Relaxed surfaces of Ge2Ga11As23Al12 (P3m1)

Miller indices refer to the conventional cell with roughly a = 8.0 Å, c = 19.6 Å. A slab's termination, or an adsorbate's site, needn't be the most stable one. Unless it was free, the lattice is the bulk crystal's, which may come from another functional.

A (11-20) slab (36 Al, 69 As, 33 Ga and 6 Ge atoms), relaxed in r2SCAN with the first 48 atoms held:
144
Lattice="13.9195 0 0 0 19.6512 0 0 0 24.0089" pbc="T T F"
Ga 3.493 0.008 11.035
Ga 10.453 0.008 10.988
As 3.478 2.46 11.008
As 10.438 2.46 11.015
Al 5.787 3.286 11.034
Al 12.746 3.286 10.989
As 5.802 5.733 11.008
As 12.762 5.733 11.016
Ga 1.161 6.57 11.01
Ga 8.121 6.57 11.013
As 1.16 9.014 11.011
As 8.12 9.014 11.012
Al 3.481 9.83 11.013
Al 10.441 9.83 11.01
As 3.471 12.275 10.996
As 10.431 12.275 11.027
Ga 5.793 13.083 11.023
Ga 12.753 13.083 11
As 5.803 15.547 11.005
As 12.763 15.547 11.018
Al 1.165 16.289 11.004
Al 8.124 16.289 11.02
As 1.155 18.805 11.02
As 8.115 18.805 11.003
Ge 0 0.038 13.021
Ga 6.933 0.008 13.021
As 0 2.494 13.021
As 6.964 2.46 13.021
Al 2.346 3.286 13.021
Al 9.28 3.286 13.021
As 2.315 5.733 13.021
As 9.28 5.734 13.021
Ga 4.64 6.561 13.021
Ga 11.598 6.57 13.021
As 4.64 9.005 13.021
As 11.599 9.014 13.021
Al 0 9.829 13.021
Al 6.958 9.83 13.021
As 0 12.281 13.021
As 6.978 12.275 13.021
Ga 2.333 13.083 13.021
Ga 9.28 13.207 13.021
As 2.313 15.547 13.021
Ge 9.28 15.641 13.021
Al 4.64 16.3 13.021
Al 11.59 16.289 13.021
As 4.64 18.789 13.021
As 11.61 18.805 13.021
As 5.706 15.618 6.741
As 3.347 2.545 6.78
As 10.326 2.539 6.784
As 5.686 5.827 6.795
As 12.64 5.831 6.782
As 1.044 9.095 6.784
As 8.004 9.089 6.783
As 3.359 12.362 6.765
As 10.318 12.367 6.78
As 12.591 15.653 6.756
As 1.002 18.951 6.81
As 7.956 18.939 6.911
Ga 3.133 0.234 7.441
Al 5.451 3.516 7.44
Ga 0.846 6.792 7.445
Ga 7.812 6.787 7.45
Al 3.168 10.066 7.45
Ga 5.479 13.296 7.426
Ga 12.447 13.329 7.44
Al 0.832 16.567 7.43
Ga 10.138 0.248 7.501
Al 12.45 3.518 7.451
Al 10.126 10.053 7.456
Al 7.784 16.531 7.485
Al 9.347 3.249 8.927
Al 2.355 3.258 8.926
Ga 4.663 6.541 8.94
Ga 11.631 6.527 8.937
Al 0.036 9.803 8.925
Al 6.998 9.798 8.928
Ga 9.321 13.046 8.944
Ga 2.355 13.159 8.929
Al 4.687 16.272 8.911
Al 11.656 16.295 8.93
Ga 0.018 19.643 8.946
Ge 6.943 0.021 9.003
As 0.028 2.45 9.02
As 6.987 2.478 9.022
As 2.345 5.712 9.017
As 9.305 5.703 9.02
As 4.671 8.994 9.016
As 11.63 8.982 9.017
As 0.04 12.257 9.001
As 6.986 12.257 9.014
As 9.325 15.518 9.002
Ge 2.363 15.584 8.975
As 4.652 18.782 9.017
As 11.633 18.778 9.02
Ga 3.497 0.001 15.023
As 10.478 2.435 15.002
As 3.491 2.452 15.023
As 5.827 5.712 15.03
As 12.79 5.706 15.01
As 1.19 8.996 15.019
As 8.151 8.993 15.019
As 10.468 12.255 14.994
As 5.806 15.537 15.047
As 12.843 15.532 15.001
As 1.174 18.768 15.005
As 8.165 18.765 15.002
Al 5.803 3.262 15.055
Al 12.794 3.254 15.136
Ga 1.19 6.545 15.093
Ga 8.151 6.54 15.091
Al 3.515 9.825 15.102
Al 10.48 9.803 15.107
As 3.467 12.283 15.062
Ga 5.801 13.064 15.072
Ga 12.796 13.064 15.109
Al 8.161 16.243 15.114
Ga 10.499 19.631 15.113
Al 1.291 16.238 15.197
Ge 6.654 0.232 16.496
Al 8.993 3.524 16.549
Al 11.28 16.523 16.54
Ga 13.58 0.213 16.579
Al 1.982 3.525 16.583
Ga 4.316 6.798 16.59
Ga 11.29 6.781 16.587
Al 6.637 10.068 16.573
Al 13.601 10.074 16.58
Ga 8.974 13.303 16.578
Al 4.224 16.491 16.619
Ga 2.01 13.482 16.673
As 6.849 2.509 17.206
As 2.192 5.835 17.249
As 9.154 5.822 17.247
As 4.518 9.099 17.246
As 11.483 9.082 17.248
As 6.834 12.381 17.233
As 13.805 12.374 17.245
As 4.579 18.931 17.16
As 11.475 18.874 17.23
As 13.799 2.524 17.257
As 9.166 15.615 17.293
Ge 2.075 15.782 17.535

A (11-20) slab (36 Al, 69 As, 33 Ga and 6 Ge atoms), relaxed in r2SCAN:
144
Lattice="13.9195 0 0 0 19.6512 0 0 0 26.0181" pbc="T T F"
As 3.39 12.328 6.747
As 5.745 15.632 6.691
As 10.384 2.511 6.805
As 12.624 5.791 6.756
As 1.031 9.095 6.76
As 7.991 18.976 6.905
Ga 0.741 6.82 7.402
Ga 5.425 13.369 7.421
Ga 10.155 0.248 7.537
Al 12.468 3.518 7.514
Al 3.094 10.058 7.452
Al 7.764 16.639 7.464
Ga 0.492 19.29 8.435
As 9.194 5.76 8.728
As 11.51 9.043 8.738
As 13.816 12.31 8.728
As 6.908 2.519 8.771
Al 4.772 16.52 8.814
As 4.617 18.97 8.784
As 0.056 2.263 8.948
Al 9.26 3.305 8.898
As 2.34 5.706 8.938
Ga 11.509 6.595 8.889
Al 13.814 9.849 8.888
Ga 2.223 13.01 8.883
As 9.327 15.489 8.928
Ge 6.925 0.105 9.004
As 4.69 8.95 8.963
As 7.005 12.247 8.956
As 11.8 18.853 8.975
Ge 2.642 15.394 9.327
Al 2.091 3.366 9.456
Ga 4.487 6.599 9.484
Al 6.837 9.906 9.49
Ga 9.17 13.157 9.503
Al 11.403 16.575 9.501
As 10.476 2.453 10.94
Al 5.952 3.126 10.908
As 12.761 5.667 10.927
Ga 8.343 6.379 10.877
As 1.161 8.992 10.93
Al 10.647 9.66 10.88
Ga 12.96 12.967 10.877
As 5.791 15.533 10.93
As 1.2 18.847 10.939
Ga 3.589 19.495 10.946
Ga 10.539 0.013 10.981
As 3.602 2.353 11.017
Al 12.816 3.197 10.961
As 3.504 12.222 10.956
As 12.868 15.459 11.02
Al 1.216 16.412 11.049
Al 8.127 16.355 11.043
As 8.179 18.827 10.967
As 5.962 5.608 11.056
Ga 1.119 6.542 11.05
As 8.281 8.881 11.053
Al 3.473 9.767 11.064
As 10.608 12.144 11.084
Ga 5.796 13.078 11.074
As 0.073 2.415 13.009
As 7.036 2.421 13.009
Al 2.426 3.186 13.009
Al 9.382 3.198 13.009
As 2.356 5.661 13.009
As 9.364 5.66 13.009
Ga 4.689 6.448 13.009
Ga 11.704 6.455 13.009
As 4.717 8.918 13.009
As 11.671 8.929 13.009
Al 0.067 9.745 13.009
Al 7.05 9.737 13.009
As 0.058 12.216 13.009
As 7.051 12.21 13.009
Ga 2.377 13.004 13.009
Ga 9.37 13.151 13.009
As 2.407 15.472 13.009
Ge 9.333 15.576 13.009
Al 4.709 16.335 13.009
Al 11.67 16.31 13.009
As 4.724 18.783 13.009
As 11.713 18.801 13.009
Ge 0.148 19.603 13.009
Ga 7.031 19.621 13.009
As 10.608 12.144 14.934
Ga 5.796 13.078 14.944
Ga 10.539 0.013 15.037
As 3.602 2.353 15.002
As 5.962 5.608 14.963
Ga 1.119 6.542 14.968
As 8.281 8.881 14.965
Al 3.473 9.767 14.954
As 12.868 15.459 14.998
Al 1.216 16.412 14.969
Al 8.127 16.355 14.975
As 10.476 2.453 15.078
Al 5.952 3.126 15.11
Al 12.816 3.197 15.057
As 12.761 5.667 15.091
Ga 8.343 6.379 15.141
As 1.161 8.992 15.088
Al 10.647 9.66 15.138
As 3.504 12.222 15.062
Ga 12.96 12.967 15.141
As 5.791 15.533 15.089
As 1.2 18.847 15.079
As 8.179 18.827 15.051
Ga 3.589 19.495 15.073
Ga 4.487 6.599 16.534
Al 6.837 9.906 16.528
Ga 9.17 13.157 16.515
Al 11.403 16.575 16.517
Al 2.091 3.366 16.562
Ge 2.642 15.394 16.691
Ge 6.925 0.105 17.015
As 11.8 18.853 17.043
As 0.056 2.263 17.07
Al 9.26 3.305 17.12
As 2.34 5.706 17.08
Ga 11.509 6.595 17.129
As 4.69 8.95 17.055
Al 13.814 9.849 17.13
As 7.005 12.247 17.062
Ga 2.223 13.01 17.135
As 9.327 15.489 17.091
As 6.908 2.519 17.247
Al 4.772 16.52 17.204
As 4.617 18.97 17.234
As 9.194 5.76 17.29
As 11.51 9.043 17.281
As 13.816 12.31 17.29
Ga 0.492 19.29 17.583
Ga 10.155 0.248 18.481
Al 12.468 3.518 18.504
Ga 0.741 6.82 18.616
Al 3.094 10.058 18.566
Ga 5.425 13.369 18.597
Al 7.764 16.639 18.554
As 7.991 18.976 19.114
As 10.384 2.511 19.213
As 12.624 5.791 19.262
As 1.031 9.095 19.258
As 3.39 12.328 19.271
As 5.745 15.632 19.327

A (01-14) slab (36 Al, 69 As, 33 Ga and 6 Ge atoms), relaxed in r2SCAN with the first 48 atoms held:
144
Lattice="8.0364 0 0 0 34.0761 0 0 0 24.1293" pbc="T T F"
Ga 4.018 17.093 10.984
Ge 4.018 28.412 11.039
Al 0 34.054 11.047
Al 4.018 0 11.062
As 2.005 4.252 11.068
As 6.031 4.252 11.068
Ga 0 5.685 11.056
Ga 4.018 5.679 11.062
As 2.009 9.936 11.065
As 6.027 9.936 11.065
Al 0 11.356 11.068
Al 4.018 11.354 11.067
As 2.025 15.615 11.081
As 6.012 15.615 11.081
Ga 0 17.01 11.077
As 2.003 21.282 11.077
As 6.033 21.282 11.077
Al 0 22.668 11.147
Al 4.018 22.667 11.132
As 2.018 26.959 11.096
As 6.019 26.959 11.096
Ga 0 28.417 11.079
As 2.013 32.653 11.069
As 6.024 32.653 11.069
As 0 1.439 13.046
Ge 0 24.182 13.009
As 4.018 1.415 13.072
Al 2.032 2.853 13.076
Al 6.004 2.853 13.076
As 0 7.098 13.075
As 4.018 7.1 13.079
Ga 2.007 8.526 13.061
Ga 6.029 8.526 13.061
As 0 12.774 13.079
As 4.018 12.779 13.072
Al 2.007 14.197 13.073
Al 6.029 14.197 13.073
As 4.018 18.436 13.072
As 0 18.454 13.078
Ga 2.021 19.87 13.096
Ga 6.016 19.87 13.096
As 4.018 24.134 13.09
Al 2.001 25.5 13.146
Al 6.035 25.5 13.146
As 0 29.788 13.113
As 4.018 29.789 13.094
Ga 1.986 31.227 13.063
Ga 6.051 31.227 13.063
As 2.009 4.103 6.836
As 6.027 4.103 6.836
As 2 15.37 6.814
As 6.036 15.37 6.814
As 2.003 26.82 6.819
As 6.034 26.82 6.819
As 2.01 9.786 6.862
As 6.027 9.786 6.862
As 1.953 21.193 6.912
As 6.084 21.193 6.912
As 2.013 32.502 6.855
As 6.023 32.502 6.855
Al 0 5.281 7.506
Al 4.018 5.281 7.507
Ga 0 10.974 7.537
Ga 4.018 10.975 7.537
Al 0 16.557 7.485
Al 4.018 16.587 7.45
Ge 0 22.454 7.49
Al 0 27.994 7.499
Al 4.018 27.971 7.47
Ga 0 33.682 7.524
Ga 4.018 33.689 7.526
Ga 4.018 22.339 7.569
Ge 4.018 18.48 8.931
Ga 2.009 2.895 8.981
Ga 6.027 2.895 8.981
Al 2.01 8.561 8.999
Al 6.026 8.561 8.999
Ga 2.005 14.252 8.999
Ga 6.031 14.252 8.999
As 0 18.438 9.039
Ga 2.04 25.613 8.98
Ga 5.996 25.613 8.98
As 4.018 29.854 9.024
Al 1.992 31.282 9.001
Al 6.045 31.282 9.001
As 0 1.459 9.079
As 4.018 1.46 9.08
As 0 7.129 9.059
As 4.018 7.126 9.064
As 0 12.808 9.097
As 4.018 12.814 9.093
Al 2.012 19.822 9.078
Al 6.024 19.822 9.078
As 0 24.199 9.139
As 4.018 24.167 9.133
As 0 29.844 9.059
Ge 0 0 15.054
Ga 4.018 0.05 15.141
As 2.01 4.305 15.062
As 6.026 4.305 15.062
As 2.01 9.974 15.066
As 6.027 9.974 15.066
Ga 0 11.409 15.14
Ga 4.018 11.412 15.133
As 2.009 15.649 15.066
As 6.027 15.649 15.066
As 1.991 21.335 15.09
As 6.045 21.335 15.09
Ga 0 22.82 15.066
As 2.035 27.019 15.082
As 6.002 27.019 15.082
As 2.016 32.652 15.097
As 6.02 32.652 15.097
Al 0 5.74 15.156
Al 4.018 5.743 15.16
Al 0 17.079 15.16
Al 4.018 17.081 15.161
Ga 4.018 22.729 15.158
Al 0 28.382 15.222
Al 4.018 28.458 15.322
Ga 2.039 2.448 16.593
Ga 5.998 2.448 16.593
Al 2.01 8.13 16.615
Al 6.026 8.13 16.615
Ga 2.008 13.806 16.629
Ga 6.028 13.806 16.629
Al 2.01 19.474 16.627
Al 6.026 19.474 16.627
Ga 2 25.155 16.647
Ga 6.037 25.155 16.647
Al 2.011 30.786 16.722
Al 6.025 30.786 16.722
As 0 1.214 17.19
As 4.018 1.254 17.311
As 0 6.957 17.284
As 4.018 6.958 17.29
As 0 12.611 17.3
As 4.018 12.611 17.295
As 0 18.306 17.29
As 4.018 18.307 17.295
As 0 23.962 17.304
As 4.018 23.978 17.3
As 0 29.655 17.32
Ge 4.018 29.719 17.451

A (0001) slab (24 Al, 46 As, 22 Ga and 4 Ge atoms), relaxed in r2SCAN with the first 56 atoms held:
96
Lattice="8.0364 0 0 0 13.9195 0 0 0 33.5912" pbc="T T F"
As 2 1.155 12.568
As 6.036 1.155 12.568
As 0 4.64 12.552
As 4.018 4.65 12.568
As 2.018 8.115 12.568
As 6.019 8.115 12.568
As 0 11.61 12.568
As 4.018 11.6 12.552
Ga 1.986 3.493 13.422
Ga 6.051 3.493 13.422
Ga 0 6.933 13.422
Ga 2.033 10.453 13.422
Ga 6.004 10.453 13.422
Ga 4.018 13.892 13.422
Ge 0 0 13.452
Ge 4.018 6.96 13.452
As 0 0 15.909
As 4.018 0.004 15.874
As 2.013 3.478 15.874
As 6.024 3.478 15.874
As 0 6.964 15.874
As 4.018 6.96 15.909
As 2.006 10.438 15.874
As 6.031 10.438 15.874
Al 0 2.346 16.7
Al 4.018 2.32 16.7
Al 1.986 5.787 16.7
Al 6.05 5.787 16.7
Al 0 9.28 16.7
Al 4.018 9.306 16.7
Al 2.032 12.746 16.7
Al 6.004 12.746 16.7
As 0 2.315 19.147
As 4.018 2.32 19.149
As 2.013 5.802 19.147
As 6.023 5.802 19.147
As 0 9.28 19.149
As 4.018 9.275 19.147
As 2.005 12.762 19.147
As 6.031 12.762 19.147
Ga 2.011 1.161 19.984
Ga 6.026 1.161 19.984
Ga 0 4.64 19.975
Ga 4.018 4.638 19.984
Ga 2.007 8.121 19.984
Ga 6.029 8.121 19.984
Ga 0 11.598 19.984
Ga 4.018 11.6 19.975
As 2.009 1.16 22.428
As 6.027 1.16 22.428
As 0 4.64 22.419
As 4.018 4.64 22.428
As 2.009 8.12 22.428
As 6.027 8.12 22.428
As 0 11.599 22.428
As 4.018 11.6 22.419
Ga 0 7.268 8.252
As 0 2.333 9.041
As 4.018 9.35 9.041
As 2.053 12.761 9.058
As 5.983 12.761 9.058
As 1.917 5.859 9.261
As 6.119 5.859 9.261
Ge 0 9.32 9.711
Ge 4.018 2.252 9.907
Al 4.018 4.74 9.901
Al 0 11.842 9.949
Al 1.812 1.045 10.02
Al 6.224 1.045 10.02
Al 4.018 11.625 10.014
Al 0 4.514 10.089
Al 2.208 8.179 10.093
Al 5.828 8.179 10.093
Al 4.018 0.004 23.222
Al 2.014 3.475 23.225
Al 6.023 3.475 23.225
Al 4.018 6.964 23.215
Al 0 13.917 23.216
Al 0 6.969 23.271
Al 2.003 10.438 23.272
Al 6.033 10.438 23.272
As 4.018 0.17 25.729
As 2.169 3.406 25.731
As 5.867 3.406 25.731
As 4.018 6.983 25.734
As 0 13.896 25.746
Ga 1.868 5.781 25.831
Ga 6.168 5.781 25.831
As 0 7.255 25.774
Ga 4.018 9.477 25.805
As 1.77 10.281 25.776
As 6.266 10.281 25.776
Ga 2.123 12.63 25.831
Ga 5.913 12.63 25.831
Ga 0 2.422 25.851
Ga 4.018 2.32 27.421

A (01-13) slab (36 Al, 69 As, 33 Ga and 6 Ge atoms), relaxed in r2SCAN with the first 48 atoms held:
144
Lattice="8.0364 0 0 -4.0182 28.6725 0 0 0 27.6596" pbc="T T F"
As 0 12.379 11.744
As 4.018 12.377 11.74
As -2.015 26.701 11.747
As 2.015 26.701 11.747
Ga 2.011 13.793 11.926
Ga 6.026 13.793 11.926
Al 0 28.065 11.996
Al 4.018 28.064 12.011
As 0 18.003 12.532
As 4.018 17.997 12.538
As 2.018 3.647 12.56
As 6.019 3.647 12.56
Ga 0 5.093 12.748
Ge 4.018 5.094 12.708
Al -2.011 19.406 12.732
Al 2.011 19.406 12.732
As 2.013 9.29 13.331
As 6.024 9.29 13.331
As 0 23.604 13.325
As 4.018 23.621 13.333
Al 0 10.679 13.505
Al 4.018 10.699 13.523
Ga -1.997 25.02 13.549
Ga 1.997 25.02 13.549
Ge 0 0.63 14.066
As 4.018 0.571 14.14
As -2.005 14.908 14.125
As 2.005 14.908 14.125
Ga 0 16.329 14.313
Ga 4.018 16.322 14.318
Al 2.001 1.916 14.386
Al 6.035 1.916 14.386
As 4.018 6.17 14.935
As -2.009 20.537 14.917
As 2.009 20.537 14.917
As 0 6.166 14.954
Ga 1.986 7.598 15.106
Ga 6.051 7.598 15.106
Al 0 21.943 15.119
Al 4.018 21.941 15.118
As 0 11.846 15.689
As 4.018 11.819 15.712
As -2.025 26.158 15.728
As 2.025 26.158 15.728
Ga 4.018 27.635 15.838
Al 2.032 13.242 15.917
Al 6.004 13.242 15.917
Ga 0 27.539 15.92
As 0 7.144 6.796
As 4.018 7.153 6.823
As -2.022 21.417 6.768
As 2.022 21.417 6.768
Ga 2 8.175 7.625
Ga 6.036 8.175 7.625
As 0 12.808 7.574
As 4.018 12.811 7.567
Al 0 22.472 7.557
Al 4.018 22.458 7.593
As -2.064 27.225 7.644
As 2.064 27.225 7.644
As 2 4.082 8.295
As 6.036 4.082 8.295
As 0 18.403 8.338
As 4.018 18.39 8.338
Al 2.01 13.883 8.401
Al 6.026 13.883 8.401
Ga 0 28.276 8.487
Ge 4.018 28.355 8.462
Al 4.018 5.421 8.62
Al 0 5.457 8.652
Ga -2.014 19.802 8.667
Ga 2.014 19.802 8.667
Ge 0 24.195 9.275
As 2.011 9.838 9.417
As 6.025 9.838 9.417
As 4.018 24.145 9.376
Ga 0 11.263 9.485
Ga 4.018 11.267 9.479
Al -2.014 25.539 9.546
Al 2.014 25.539 9.546
Ga 2.045 2.673 10.204
Ga 5.991 2.673 10.204
As -2.008 15.515 10.193
As 2.008 15.515 10.193
As 0 1.219 10.291
As 4.018 1.184 10.291
Al 0 16.963 10.251
Al 4.018 16.96 10.257
As 0 6.69 10.906
As 4.018 6.712 10.882
As -1.997 21.033 10.921
As 1.997 21.033 10.921
Ga 4.018 22.41 11.149
Ga 0 22.498 11.054
Al 1.985 8.101 11.163
Al 6.051 8.101 11.163
As 2.038 3.089 16.585
As 5.999 3.089 16.585
As 0 17.39 16.579
As 4.018 17.389 16.581
Ga -2.01 18.807 16.625
Ga 2.01 18.807 16.625
Al 0 4.435 16.704
Al 4.018 4.523 16.817
As 2.034 8.785 17.298
As 6.002 8.785 17.298
As 0 23.16 17.291
As 4.018 23.167 17.289
Ge 0 10.181 17.515
Ga 4.018 10.247 17.597
Al -2.006 24.586 17.612
Al 2.006 24.586 17.612
As 0 0.029 18.113
As 4.018 0.032 18.127
As -2.01 14.369 18.126
As 2.01 14.369 18.126
Ga 2.002 1.415 18.414
Ga 6.034 1.415 18.414
Al 0 15.759 18.44
Al 4.018 15.76 18.444
Al 2.02 6.832 18.713
Al 6.017 6.832 18.713
Ga 0 21.262 18.687
Ga 4.018 21.253 18.667
As 0 5.587 18.995
As -2.009 19.965 18.966
As 2.009 19.965 18.966
Ge 4.018 5.65 19.139
Ga 2.035 12.322 19.385
Ga 6.001 12.322 19.385
Al 0 26.677 19.424
Al 4.018 26.691 19.416
As 0 11.033 19.829
As 4.018 11.05 19.938
As -2.012 25.424 19.919
As 2.012 25.424 19.919
Al -2.012 17.868 20.197
Al 2.012 17.868 20.197
Ga 0 3.468 20.292
Ga 4.018 3.542 20.284
As 0 16.682 20.742
As 4.018 16.678 20.748
As 2.023 2.254 20.763
As 6.014 2.254 20.763
